Relaxed structures: P6/mmm NbB2(0001) on Fd-3m LaRh2(111)

3 cells of NbB2(0001) on 1 of LaRh2(111), with [01-10] along [10-1]; the film is strained by +0.5% and +0.5% in the plane and −0.2% along its normal. The learned potential PET-MAD placed the film on the substrate, for up to three pairs of terminations. DFT then relaxed up to 6 Å on each side of the interface, with the rest of the substrate held and the rest of the film rigid, and the same atoms of each slab alone.

The interface (24 B, 6 La, 12 Nb and 12 Rh atoms), relaxed in r2SCAN+rVV10:
54
Lattice="5.3938 0 0 -2.6969 4.6712 0 0 0 40.32" pbc="T T F"
La 0.008 3.122 7.456
Rh 1.337 0.762 8.901
Rh 4.074 0.768 8.908
Rh 2.703 3.136 8.907
La -0.001 3.112 10.653
Rh 2.698 1.554 11.029
La 2.694 4.67 11.65
Rh 2.697 0 13.289
Rh -1.348 2.336 13.289
Rh 1.348 2.336 13.289
La 5.391 0.003 15.023
Rh -0.011 3.121 15.484
La 2.697 1.558 15.999
Rh 0.001 1.574 17.686
Rh -1.334 3.885 17.693
Rh 1.335 3.886 17.686
La 2.69 1.563 19.196
Rh 5.386 0.007 20.087
B 3.558 0 21.381
B -0.915 1.595 21.381
B 0.895 1.595 21.382
B -1.783 3.102 21.38
B 1.765 3.102 21.381
B -0.879 4.668 21.38
Nb 5.383 0.009 23.021
Nb 2.685 1.566 23.06
Nb -0.008 3.121 23.064
B 1.786 0.01 24.671
B 3.59 0.009 24.671
B 0.887 1.56 24.672
B 4.487 1.562 24.671
B 1.792 3.127 24.672
B 3.583 3.124 24.671
Nb 5.384 0.008 26.33
Nb 2.687 1.565 26.33
Nb -0.009 3.122 26.33
B 1.789 0.008 27.986
B 3.587 0.008 27.986
B 0.89 1.565 27.986
B 4.485 1.565 27.986
B 1.788 3.122 27.986
B 3.586 3.122 27.986
Nb 5.385 0.008 29.618
Nb 2.689 1.565 29.618
Nb -0.008 3.122 29.618
B 1.789 0.007 31.337
B 3.586 0.008 31.339
B 0.889 1.565 31.339
B 4.486 1.564 31.337
B 1.789 3.121 31.337
B 3.586 3.122 31.339
Nb 5.387 0.008 32.826
Nb 2.69 1.565 32.826
Nb -0.007 3.122 32.826

The strained slab of P6/mmm NbB2(0001) alone (24 B and 12 Nb atoms), relaxed in r2SCAN+rVV10:
36
Lattice="5.3938 0 0 -2.6969 4.6712 0 0 0 25.6" pbc="T T F"
B 1.788 0.011 7.102
B 3.587 0.012 7.103
B 0.889 1.569 7.103
B 4.484 1.568 7.102
B 1.787 3.124 7.102
B 3.586 3.127 7.103
Nb 5.384 0.011 8.759
Nb 2.687 1.569 8.759
Nb -0.01 3.126 8.759
B 1.789 0.012 10.367
B 3.586 0.011 10.367
B 0.889 1.568 10.367
B 4.486 1.569 10.367
B 1.789 3.126 10.367
B 3.586 3.125 10.367
Nb 5.384 0.012 12.024
Nb 2.687 1.569 12.024
Nb -0.01 3.126 12.024
B 1.788 0.012 13.68
B 3.586 0.012 13.68
B 0.889 1.569 13.68
B 4.485 1.569 13.68
B 1.788 3.126 13.68
B 3.586 3.126 13.68
Nb 5.385 0.012 15.312
Nb 2.688 1.569 15.312
Nb -0.008 3.126 15.312
B 1.789 0.011 17.031
B 3.586 0.011 17.033
B 0.889 1.568 17.033
B 4.486 1.568 17.031
B 1.789 3.125 17.031
B 3.586 3.125 17.033
Nb -0.007 0.011 18.52
Nb 2.69 1.568 18.52
Nb -0.007 3.125 18.52

The interface (24 B, 6 La, 12 Nb and 12 Rh atoms), relaxed in r2SCAN+rVV10:
54
Lattice="5.3938 0 0 -2.6969 4.6712 0 0 0 40.32" pbc="T T F"
Rh 0.007 0.001 7.405
La 0 3.104 7.632
Rh 1.365 0.775 9.443
Rh 4.032 0.78 9.439
Rh 2.696 3.092 9.434
La -0.002 3.107 11.035
Rh 2.698 1.551 11.645
La 2.695 4.665 12.173
Rh 2.697 0 13.847
Rh -1.348 2.336 13.847
Rh 1.348 2.336 13.847
La 2.696 4.656 15.426
Rh -0.071 3.087 16.035
La 2.656 1.504 16.489
Rh -1.991 3.615 18.507
La 0.675 3.481 18.604
Rh -0.66 1.181 19.366
Rh 2.046 1.212 19.416
Nb -2.032 3.524 21.32
Nb 3.374 0.426 21.512
Nb 0.659 1.95 21.518
B -0.221 0.397 23.025
B 1.556 0.397 23.024
B -1.142 1.977 23.027
B 2.476 1.974 23.026
B -0.246 3.521 23.015
B 1.582 3.521 23.013
Nb 3.363 0.404 24.701
Nb 0.671 1.964 24.703
Nb -2.028 3.521 24.707
B -0.231 0.406 26.346
B 1.567 0.406 26.346
B -1.13 1.964 26.346
B 2.466 1.964 26.346
B -0.231 3.521 26.346
B 1.567 3.521 26.346
Nb 3.365 0.406 28.003
Nb 0.668 1.964 28.003
Nb -2.029 3.521 28.003
B -0.232 0.404 29.657
B 1.565 0.405 29.656
B -1.132 1.962 29.656
B 2.465 1.961 29.657
B -0.232 3.518 29.657
B 1.565 3.519 29.656
Nb 3.363 0.403 31.323
Nb 0.666 1.96 31.323
Nb 3.363 3.517 31.323
B -0.234 0.404 32.949
B 1.564 0.402 32.948
B 2.463 1.961 32.949
B 4.261 1.959 32.948
B -0.234 3.518 32.949
B 1.564 3.516 32.948

The strained slab of P6/mmm NbB2(0001) alone (24 B and 12 Nb atoms), relaxed in r2SCAN+rVV10:
36
Lattice="5.3938 0 0 -2.6969 4.6712 0 0 0 25.6" pbc="T T F"
Nb 3.358 0.404 7.106
Nb 0.661 1.961 7.106
Nb 3.358 3.518 7.106
B 1.559 0.403 8.588
B 5.157 0.405 8.589
B 2.46 1.962 8.589
B 4.256 1.96 8.588
B -0.237 3.519 8.589
B 1.56 3.517 8.588
Nb 3.358 0.404 10.269
Nb 0.661 1.961 10.269
Nb 3.358 3.518 10.269
B 1.56 0.404 11.918
B 5.156 0.404 11.918
B 2.459 1.961 11.918
B 4.257 1.961 11.918
B -0.238 3.518 11.918
B 1.56 3.518 11.918
Nb 3.358 0.404 13.575
Nb 0.661 1.961 13.575
Nb 3.358 3.518 13.575
B 1.558 0.402 15.228
B 5.155 0.402 15.228
B 2.458 1.959 15.228
B 4.255 1.959 15.228
B -0.239 3.516 15.228
B 1.558 3.516 15.228
Nb 3.356 0.4 16.895
Nb 0.659 1.957 16.895
Nb 3.356 3.514 16.895
B 1.558 0.4 18.52
B 5.154 0.401 18.521
B 2.457 1.958 18.521
B 4.255 1.957 18.52
B -0.24 3.515 18.521
B 1.558 3.514 18.52

The interface (24 B, 6 La, 12 Nb and 12 Rh atoms), relaxed in r2SCAN+rVV10:
54
Lattice="5.3938 0 0 -2.6969 4.6712 0 0 0 40.32" pbc="T T F"
La 0.008 3.122 7.095
Rh 1.337 0.762 8.54
Rh 4.074 0.768 8.547
Rh 2.703 3.136 8.546
La -0.001 3.112 10.292
Rh 2.698 1.554 10.668
La 2.694 4.67 11.289
Rh 2.697 0 12.928
Rh -1.348 2.336 12.928
Rh 1.348 2.336 12.928
La 2.696 4.67 14.605
Rh -0.005 3.124 15.129
La 2.7 1.557 15.661
Rh -0.003 1.553 17.259
Rh -1.331 3.907 17.36
Rh 1.328 3.904 17.367
La 2.689 1.536 18.892
Rh 2.695 4.507 19.587
Nb -0.033 1.382 21.642
Nb 2.659 3.011 21.738
Nb -0.032 4.506 21.714
B 1.764 1.41 23.228
B 3.56 1.41 23.231
B -0.93 2.968 23.233
B 0.857 2.967 23.233
B -1.833 4.536 23.244
B 1.762 4.539 23.245
Nb -0.037 1.418 24.915
Nb 2.66 2.972 24.92
Nb -0.036 4.532 24.912
B 1.762 1.417 26.56
B 3.56 1.417 26.56
B -0.935 2.974 26.56
B 0.863 2.974 26.56
B -1.834 4.531 26.56
B 1.762 4.531 26.56
Nb -0.036 1.417 28.216
Nb 2.661 2.974 28.216
Nb -0.036 4.531 28.216
B 1.761 1.414 29.869
B 3.558 1.415 29.869
B -0.936 2.971 29.869
B 0.861 2.972 29.869
B -1.836 4.529 29.869
B 1.761 4.529 29.869
Nb -0.038 1.413 31.536
Nb 2.659 2.97 31.536
Nb -0.038 4.527 31.536
B 1.759 1.414 33.162
B 3.557 1.412 33.161
B -0.938 2.971 33.162
B 0.86 2.969 33.161
B -1.836 4.527 33.161
B 1.759 4.528 33.162
